Relaxed crystal structures

As2Te3 (R-3m), relaxed in PBE:
{"group": "R-3m", "cell": {"a": 4.087, "c": 31.039}, "sites": [["As", "6c", 0, 0, 0.3933], ["Te", "3a", 0, 0, 0], ["Te", "6c", 0, 0, 0.222]]}

SiTe (R3m), relaxed in PBE:
{"group": "R3m", "cell": {"a": 4.099, "c": 10.445}, "sites": [["Si", "3a", 0, 0, 0], ["Te", "3a", 0, 0, 0.4714]]}

TeS (P3121), relaxed in PBE:
{"group": "P3_121", "cell": {"a": 4.538, "c": 10.349}, "sites": [["Te", "3a", 0.2636, 0, "1/3"], ["S", "3b", 0.1834, 0, "5/6"]]}
